Relaxed crystal structures

Mn2NbS6 (C2/m), relaxed in r2SCAN+rVV10:
{"group": "C2/m", "cell": {"a": 14.787, "b": 3.35, "c": 7.208, "beta": 107.75}, "sites": [["Mn", "4i", 0.3343, 0, 0.6698], ["Nb", "2a", 0, 0, 0], ["S", "4i", 0.1697, 0, 0.557], ["S", "4i", 0.1748, 0, 0.1084], ["S", "4i", 0.499, 0, 0.2502]]}

Mn2NbS6 (C2/m), relaxed in r2SCAN+U+rVV10:
{"group": "C2/m", "cell": {"a": 17.884, "b": 3.448, "c": 14.145, "beta": 124.92}, "sites": [["Mn", "4i", 0.3313, 0, 0.2575], ["Mn", "4i", 0.3338, 0, 0.7433], ["Nb", "4i", 0.0145, 0, 0.7611], ["S", "4i", 0.1608, 0, 0.3681], ["S", "4i", 0.1717, 0, 0.1444], ["S", "4i", 0.1733, 0, 0.6275], ["S", "4i", 0.173, 0, 0.8734], ["S", "4i", 0.4962, 0, 0.3722], ["S", "4i", 0.4988, 0, 0.8735]]}

MnGe2Se4 (R-3m), relaxed in r2SCAN+rVV10:
{"group": "R-3m", "cell": {"a": 3.712, "c": 38.363}, "sites": [["Mn", "3a", 0, 0, 0], ["Ge", "6c", 0, 0, 0.2432], ["Se", "6c", 0, 0, 0.1261], ["Se", "6c", 0, 0, 0.3706]]}

MnGe2Se4 (C2/m), relaxed in r2SCAN+rVV10:
{"group": "C2/m", "cell": {"a": 12.653, "b": 3.695, "c": 7.901, "beta": 102.84}, "sites": [["Mn", "2a", 0, 0, 0], ["Ge", "4i", 0.5222, 0, 0.3571], ["Se", "4i", 0.6202, 0, 0.8836], ["Se", "4i", 0.1432, 0, 0.3392]]}

GdBiSe3 (R3m), relaxed in r2SCAN+rVV10:
{"group": "R3m", "cell": {"a": 4.152, "c": 29.1}, "sites": [["Gd", "3a", 0, 0, 0], ["Bi", "3a", 0, 0, 0.201], ["Se", "3a", 0, 0, 0.3819], ["Se", "3a", 0, 0, 0.6041], ["Se", "3a", 0, 0, 0.8156]]}

GdThTe6 (Amm2), relaxed in r2SCAN+rVV10:
{"group": "Amm2", "cell": {"a": 4.433, "b": 4.4, "c": 25.458}, "sites": [["Gd", "2a", 0, 0, 0], ["Th", "2b", 0.5, 0, 0.3326], ["Te", "2a", 0, 0, 0.2389], ["Te", "2a", 0, 0, 0.5944], ["Te", "2a", 0, 0, 0.8722], ["Te", "2b", 0.5, 0, 0.0946], ["Te", "2b", 0.5, 0, 0.4611], ["Te", "2b", 0.5, 0, 0.7387]]}

MnTiSe4 (P2/m), relaxed in r2SCAN+rVV10:
{"group": "P2/m", "cell": {"a": 6.078, "b": 3.547, "c": 6.023, "beta": 90.48}, "sites": [["Mn", "1a", 0, 0, 0], ["Ti", "1e", 0.5, 0.5, 0], ["Se", "2m", 0.3271, 0, 0.7498], ["Se", "2n", 0.161, 0.5, 0.242]]}

MnGe2Se4 (R-3m), relaxed in r2SCAN+U+rVV10:
{"group": "R-3m", "cell": {"a": 3.732, "c": 37.988}, "sites": [["Mn", "3a", 0, 0, 0], ["Ge", "6c", 0, 0, 0.2436], ["Se", "6c", 0, 0, 0.126], ["Se", "6c", 0, 0, 0.3733]]}

MnGe2Se4 (C2/m), relaxed in r2SCAN+U+rVV10:
{"group": "C2/m", "cell": {"a": 12.668, "b": 3.709, "c": 7.936, "beta": 102.89}, "sites": [["Mn", "2a", 0, 0, 0], ["Ge", "4i", 0.5221, 0, 0.3578], ["Se", "4i", 0.6203, 0, 0.8816], ["Se", "4i", 0.1429, 0, 0.3415]]}
